Relaxed structures from a DFT study of CH3CH(CH3)NCHCNCH(CH3)CH3 adsorbed on Si-terminated CoSi2(111)

They can include metastable forms and reference structures, such as a clean host or a free molecule. Learned potentials proposed many of the starting structures, and made any amorphous part.

A slab (C8Co48H15N2Si96), relaxed in rev-vdW-DF2 with the first 72 atoms held:
169
Lattice="13.1029 0 0 -6.5515 11.3475 0 0 0 27.5" pbc="T T F"
Si 4.368 0 6
Si 10.919 0 6
Si 1.092 1.891 6
Si 7.643 1.891 6
Si -2.184 3.783 6
Si 4.368 3.783 6
Si 1.092 5.674 6
Si 7.643 5.674 6
Si -2.184 7.565 6
Si 4.368 7.565 6
Si -5.46 9.456 6
Si 1.092 9.456 6
Co 2.184 0 6.772
Co 8.735 0 6.772
Co -1.092 1.891 6.772
Co 5.46 1.891 6.772
Co 2.184 3.783 6.772
Co 8.735 3.783 6.772
Co -1.092 5.674 6.772
Co 5.459 5.674 6.772
Co -4.368 7.565 6.772
Co 2.184 7.565 6.772
Co -1.092 9.456 6.772
Co 5.459 9.456 6.772
Si 0 0 7.544
Si 6.551 0 7.544
Si 3.276 1.891 7.544
Si 9.827 1.891 7.544
Si 0 3.783 7.544
Si 6.551 3.783 7.544
Si -3.276 5.674 7.544
Si 3.276 5.674 7.544
Si 0 7.565 7.544
Si 6.551 7.565 7.544
Si -3.276 9.456 7.544
Si 3.276 9.456 7.544
Si 2.184 0 9.088
Si 8.735 0 9.088
Si -1.092 1.891 9.088
Si 5.46 1.891 9.088
Si 2.184 3.783 9.088
Si 8.735 3.783 9.088
Si -1.092 5.674 9.088
Si 5.459 5.674 9.088
Si -4.368 7.565 9.088
Si 2.184 7.565 9.088
Si -1.092 9.456 9.088
Si 5.459 9.456 9.088
Co 0 0 9.861
Co 6.551 0 9.861
Co 3.276 1.891 9.861
Co 9.827 1.891 9.861
Co 0 3.783 9.861
Co 6.551 3.783 9.861
Co -3.276 5.674 9.861
Co 3.276 5.674 9.861
Co 0 7.565 9.861
Co 6.551 7.565 9.861
Co -3.276 9.456 9.861
Co 3.276 9.456 9.861
Si 4.368 0 10.633
Si 10.919 0 10.633
Si 1.092 1.891 10.633
Si 7.643 1.891 10.633
Si -2.184 3.783 10.633
Si 4.368 3.783 10.633
Si 1.092 5.674 10.633
Si 7.643 5.674 10.633
Si -2.184 7.565 10.633
Si 4.368 7.565 10.633
Si -5.46 9.456 10.633
Si 1.092 9.456 10.633
Si 3.272 1.881 12.181
Si 9.825 1.885 12.185
Si 0.003 3.774 12.188
Si 6.546 3.772 12.181
Si 3.279 5.682 12.183
Si 9.827 5.663 12.183
Si -0.003 7.574 12.18
Si 6.558 7.578 12.188
Si -3.278 9.457 12.177
Si 3.276 9.458 12.184
Si -6.549 11.345 12.187
Si -0.013 11.346 12.185
Co 7.638 1.886 12.936
Co 4.366 3.779 12.941
Co 10.922 3.773 12.942
Co 1.087 5.687 12.924
Co 7.636 5.662 12.925
Co -2.185 7.561 12.933
Co 4.376 7.574 12.944
Co 1.091 9.46 12.934
Co 4.367 11.344 12.936
Co 1.093 1.878 12.955
Co -5.451 9.473 12.966
Co -2.193 11.342 12.961
Si 5.451 1.889 13.71
Si 12.013 1.881 13.727
Si 2.179 3.786 13.67
Si 8.733 3.773 13.716
Si -1.09 5.663 13.707
Si 5.461 5.682 13.711
Si 2.186 7.573 13.714
Si 8.733 7.561 13.677
Si -1.098 9.45 13.702
Si 5.467 9.465 13.735
Si 2.179 11.346 13.718
Si 2.192 0.006 13.781
Si 10.911 0.001 15.242
Si 7.631 5.638 15.235
Si 1.076 5.715 15.232
Si -2.176 7.529 15.238
Si 1.088 9.463 15.248
Si 1.107 1.883 15.281
Si 7.641 1.883 15.251
Si 4.367 3.803 15.255
Si 10.914 3.767 15.255
Si 4.372 7.586 15.258
Si -5.429 9.479 15.289
Si -2.184 11.337 15.284
Co 2.161 3.834 15.936
Co 8.719 7.519 15.948
Co -1.083 1.88 16.036
Co 5.452 1.898 16.002
Co 8.731 3.759 16.025
Co -1.097 5.662 16.016
Co 5.456 5.68 16.018
Co 2.184 7.59 16.023
Co -1.104 9.434 15.992
Co 5.483 9.471 16.047
Co 2.188 11.344 16.024
Co 2.233 0.025 16.182
Si 6.557 -0.001 16.662
Si 13.07 0.009 16.715
Si 9.833 1.879 16.718
Si 3.272 2.003 16.7
Si 0.001 3.788 16.662
Si 6.549 3.788 16.702
Si 3.267 5.698 16.659
Si 9.819 5.652 16.671
Si -0.001 7.556 16.696
Si 6.558 7.557 16.672
Si -3.267 9.327 16.709
Si 3.288 9.468 16.719
C -4.01 11.107 18.061
N -3.632 9.855 18.4
N 3.056 2 18.526
H 3.746 3.928 18.718
C 2.663 0.832 19.007
H -2.606 7.416 19.103
C 3.409 3.135 19.407
H -1.057 9.417 19.353
H 1.381 3.915 19.458
H -4.314 7.543 19.593
H 5.415 2.368 19.746
C -3.193 9.407 19.736
C -3.296 7.889 19.82
H -1.677 10.98 19.928
C -1.772 9.89 20.043
H 2.578 0.692 20.09
C 2.181 3.64 20.161
C 4.573 2.769 20.329
H -3.899 9.848 20.464
H 2.45 4.53 20.749
H -3.02 7.55 20.828
H 1.794 2.877 20.855
H 4.917 3.671 20.855
H 4.276 2.029 21.088
H -1.496 9.622 21.074

A slab (C8Co48H15N2Si96), relaxed in rev-vdW-DF2 with the first 72 atoms held:
169
Lattice="13.1029 0 0 -6.5515 11.3475 0 0 0 27.5" pbc="T T F"
Si 4.368 0 6
Si 10.919 0 6
Si 1.092 1.891 6
Si 7.643 1.891 6
Si -2.184 3.783 6
Si 4.368 3.783 6
Si 1.092 5.674 6
Si 7.643 5.674 6
Si -2.184 7.565 6
Si 4.368 7.565 6
Si -5.46 9.456 6
Si 1.092 9.456 6
Co 2.184 0 6.772
Co 8.735 0 6.772
Co -1.092 1.891 6.772
Co 5.46 1.891 6.772
Co 2.184 3.783 6.772
Co 8.735 3.783 6.772
Co -1.092 5.674 6.772
Co 5.459 5.674 6.772
Co -4.368 7.565 6.772
Co 2.184 7.565 6.772
Co -1.092 9.456 6.772
Co 5.459 9.456 6.772
Si 0 0 7.544
Si 6.551 0 7.544
Si 3.276 1.891 7.544
Si 9.827 1.891 7.544
Si 0 3.783 7.544
Si 6.551 3.783 7.544
Si -3.276 5.674 7.544
Si 3.276 5.674 7.544
Si 0 7.565 7.544
Si 6.551 7.565 7.544
Si -3.276 9.456 7.544
Si 3.276 9.456 7.544
Si 2.184 0 9.088
Si 8.735 0 9.088
Si -1.092 1.891 9.088
Si 5.46 1.891 9.088
Si 2.184 3.783 9.088
Si 8.735 3.783 9.088
Si -1.092 5.674 9.088
Si 5.459 5.674 9.088
Si -4.368 7.565 9.088
Si 2.184 7.565 9.088
Si -1.092 9.456 9.088
Si 5.459 9.456 9.088
Co 0 0 9.861
Co 6.551 0 9.861
Co 3.276 1.891 9.861
Co 9.827 1.891 9.861
Co 0 3.783 9.861
Co 6.551 3.783 9.861
Co -3.276 5.674 9.861
Co 3.276 5.674 9.861
Co 0 7.565 9.861
Co 6.551 7.565 9.861
Co -3.276 9.456 9.861
Co 3.276 9.456 9.861
Si 4.368 0 10.633
Si 10.919 0 10.633
Si 1.092 1.891 10.633
Si 7.643 1.891 10.633
Si -2.184 3.783 10.633
Si 4.368 3.783 10.633
Si 1.092 5.674 10.633
Si 7.643 5.674 10.633
Si -2.184 7.565 10.633
Si 4.368 7.565 10.633
Si -5.46 9.456 10.633
Si 1.092 9.456 10.633
Si 3.278 1.884 12.188
Si 9.822 1.879 12.181
Si 0 3.772 12.183
Si 6.556 3.791 12.183
Si -3.27 5.685 12.188
Si 3.272 5.683 12.181
Si -0.002 7.566 12.178
Si 6.55 7.567 12.185
Si -3.273 9.454 12.187
Si 3.264 9.454 12.185
Si -0.003 11.337 12.181
Si 6.55 11.341 12.185
Co 1.095 1.882 12.942
Co 7.641 1.888 12.942
Co 4.364 3.796 12.923
Co 10.912 3.769 12.925
Co 1.091 5.67 12.934
Co 7.652 5.683 12.945
Co 4.364 7.568 12.937
Co 7.642 9.452 12.937
Co 4.363 11.341 12.936
Co -2.177 7.579 12.963
Co 1.086 9.45 12.957
Co -2.185 11.336 12.952
Si 5.454 1.895 13.67
Si 12.01 1.881 13.715
Si 2.185 3.773 13.707
Si 8.737 3.791 13.711
Si -1.095 5.669 13.677
Si 5.462 5.682 13.714
Si -4.359 7.574 13.737
Si 2.176 7.559 13.711
Si 5.454 9.453 13.72
Si -4.366 11.337 13.728
Si 2.176 11.344 13.709
Si -1.083 9.463 13.772
Si 10.906 3.742 15.235
Si 4.352 3.824 15.232
Si 1.097 5.64 15.241
Si 7.636 9.456 15.244
Si 1.089 1.875 15.256
Si 7.644 1.911 15.257
Si 7.648 5.696 15.259
Si -2.15 7.586 15.286
Si 4.356 7.573 15.252
Si 1.096 9.448 15.28
Si -2.168 11.34 15.277
Si 4.365 11.336 15.252
Co 5.438 1.943 15.936
Co -1.108 5.622 15.947
Co 8.731 0.007 16.001
Co 12.008 1.865 16.023
Co 2.18 3.772 16.015
Co 8.731 3.789 16.019
Co 5.459 5.701 16.021
Co 2.161 7.545 16.008
Co -4.341 7.58 16.049
Co 5.462 9.451 16.025
Co -4.356 11.335 16.037
Co -1.037 9.484 16.162
Si 6.549 0.108 16.695
Si 3.278 1.898 16.661
Si 9.826 1.897 16.701
Si -0.008 3.758 16.672
Si 6.543 3.809 16.66
Si -3.269 5.666 16.672
Si 3.275 5.666 16.695
Si -0.007 7.435 16.727
Si 6.566 7.576 16.719
Si -3.301 9.465 16.718
Si 3.279 9.452 16.676
Si -6.544 11.333 16.716
C -0.79 9.218 18.05
N -0.462 7.951 18.396
N 6.324 0.1 18.513
H 7.068 2.008 18.714
C -0.653 10.288 18.993
H -0.004 5.369 19.201
H 1.517 6.302 19.243
C 6.708 1.22 19.399
H 4.704 2.059 19.459
H 8.69 0.389 19.73
C 0.545 6.157 19.739
C -0.26 7.449 19.766
H -2.196 6.482 19.897
H -0.741 10.154 20.076
C 5.497 1.757 20.159
C 7.863 0.815 20.317
H 0.318 8.211 20.323
C -1.625 7.255 20.434
H -2.219 8.181 20.419
H 5.089 1.001 20.848
H 8.236 1.703 20.848
H 5.792 2.635 20.751
H 0.728 5.809 20.765
H 7.544 0.079 21.072
H -1.497 6.938 21.479

A slab (C8Co48H15N2Si96), relaxed in rev-vdW-DF2 with the first 72 atoms held:
169
Lattice="13.1029 0 0 -6.5515 11.3475 0 0 0 27.5" pbc="T T F"
Si 4.368 0 6
Si 10.919 0 6
Si 1.092 1.891 6
Si 7.643 1.891 6
Si -2.184 3.783 6
Si 4.368 3.783 6
Si 1.092 5.674 6
Si 7.643 5.674 6
Si -2.184 7.565 6
Si 4.368 7.565 6
Si -5.46 9.456 6
Si 1.092 9.456 6
Co 2.184 0 6.772
Co 8.735 0 6.772
Co -1.092 1.891 6.772
Co 5.46 1.891 6.772
Co 2.184 3.783 6.772
Co 8.735 3.783 6.772
Co -1.092 5.674 6.772
Co 5.459 5.674 6.772
Co -4.368 7.565 6.772
Co 2.184 7.565 6.772
Co -1.092 9.456 6.772
Co 5.459 9.456 6.772
Si 0 0 7.544
Si 6.551 0 7.544
Si 3.276 1.891 7.544
Si 9.827 1.891 7.544
Si 0 3.783 7.544
Si 6.551 3.783 7.544
Si -3.276 5.674 7.544
Si 3.276 5.674 7.544
Si 0 7.565 7.544
Si 6.551 7.565 7.544
Si -3.276 9.456 7.544
Si 3.276 9.456 7.544
Si 2.184 0 9.088
Si 8.735 0 9.088
Si -1.092 1.891 9.088
Si 5.46 1.891 9.088
Si 2.184 3.783 9.088
Si 8.735 3.783 9.088
Si -1.092 5.674 9.088
Si 5.459 5.674 9.088
Si -4.368 7.565 9.088
Si 2.184 7.565 9.088
Si -1.092 9.456 9.088
Si 5.459 9.456 9.088
Co 0 0 9.861
Co 6.551 0 9.861
Co 3.276 1.891 9.861
Co 9.827 1.891 9.861
Co 0 3.783 9.861
Co 6.551 3.783 9.861
Co -3.276 5.674 9.861
Co 3.276 5.674 9.861
Co 0 7.565 9.861
Co 6.551 7.565 9.861
Co -3.276 9.456 9.861
Co 3.276 9.456 9.861
Si 4.368 0 10.633
Si 10.919 0 10.633
Si 1.092 1.891 10.633
Si 7.643 1.891 10.633
Si -2.184 3.783 10.633
Si 4.368 3.783 10.633
Si 1.092 5.674 10.633
Si 7.643 5.674 10.633
Si -2.184 7.565 10.633
Si 4.368 7.565 10.633
Si -5.46 9.456 10.633
Si 1.092 9.456 10.633
Si -0.002 0.001 12.178
Si 6.55 0.002 12.185
Si 3.264 1.889 12.185
Si 9.83 1.888 12.187
Si -0.004 3.772 12.181
Si 6.549 3.776 12.185
Si 3.27 5.662 12.181
Si 9.829 5.667 12.188
Si 0.004 7.573 12.183
Si 6.551 7.554 12.183
Si -3.28 9.466 12.181
Si 3.281 9.467 12.188
Co 4.364 0.003 12.936
Co 7.642 1.888 12.937
Co 4.363 3.776 12.936
Co 1.09 5.67 12.942
Co 7.646 5.665 12.942
Co -2.188 7.579 12.923
Co 4.36 7.551 12.926
Co 1.1 9.466 12.945
Co 7.642 9.453 12.934
Co 10.926 0.014 12.963
Co 1.085 1.885 12.957
Co 10.918 3.771 12.952
Si 8.743 0.009 13.737
Si 5.454 1.888 13.72
Si 2.176 3.779 13.711
Si 8.737 3.772 13.728
Si -1.098 5.677 13.67
Si 5.458 5.663 13.716
Si 2.185 7.573 13.712
Si 8.737 7.556 13.707
Si -1.09 9.464 13.714
Si 5.456 9.452 13.678
Si -4.376 11.341 13.71
Si -1.083 1.898 13.771
Si 7.635 1.891 15.244
Si 4.355 7.525 15.235
Si -2.199 7.606 15.232
Si 7.649 9.422 15.241
Si 4.356 0.008 15.252
Si 10.953 0.02 15.286
Si 1.095 1.883 15.28
Si -2.168 3.775 15.277
Si 4.364 3.771 15.252
Si 1.092 5.694 15.257
Si 7.639 5.657 15.256
Si 1.096 9.478 15.259
Co -1.114 5.726 15.936
Co 5.443 9.404 15.948
Co 8.761 0.015 16.049
Co 5.461 1.886 16.025
Co 2.178 3.79 16.003
Co 8.747 3.77 16.037
Co 5.456 5.647 16.024
Co 2.18 7.572 16.019
Co 8.731 7.555 16.015
Co -1.093 9.483 16.021
Co -4.39 11.328 16.006
Co -1.037 1.919 16.161
Si 6.565 0.011 16.719
Si 3.278 1.887 16.676
Si 9.802 1.9 16.718
Si 6.559 3.768 16.716
Si -0.004 3.891 16.697
Si -3.274 5.681 16.661
Si 3.273 5.679 16.703
Si 6.543 7.54 16.672
Si -0.009 7.591 16.66
Si -3.276 9.448 16.694
Si 3.282 9.448 16.672
Si 6.546 11.218 16.726
C -0.793 1.653 18.049
N 12.647 0.389 18.395
N -0.241 3.884 18.516
H 0.494 5.794 18.722
C -0.668 2.724 18.993
H 6.625 9.167 19.182
H -4.988 10.145 19.268
C 0.132 5.005 19.405
H -1.875 5.837 19.451
H 2.114 4.181 19.749
C 7.138 9.965 19.741
C 6.294 11.231 19.765
H 4.386 10.208 19.866
H -0.765 2.59 20.076
C -1.086 5.537 20.156
H 0.291 0.659 20.333
C 1.282 4.604 20.33
H 10.859 0.557 20.393
C 4.927 10.995 20.413
H -1.496 4.78 20.842
H -0.798 6.416 20.751
H 7.309 9.609 20.767
H 1.648 5.493 20.864
H 0.96 3.867 21.082
H 5.05 10.678 21.459
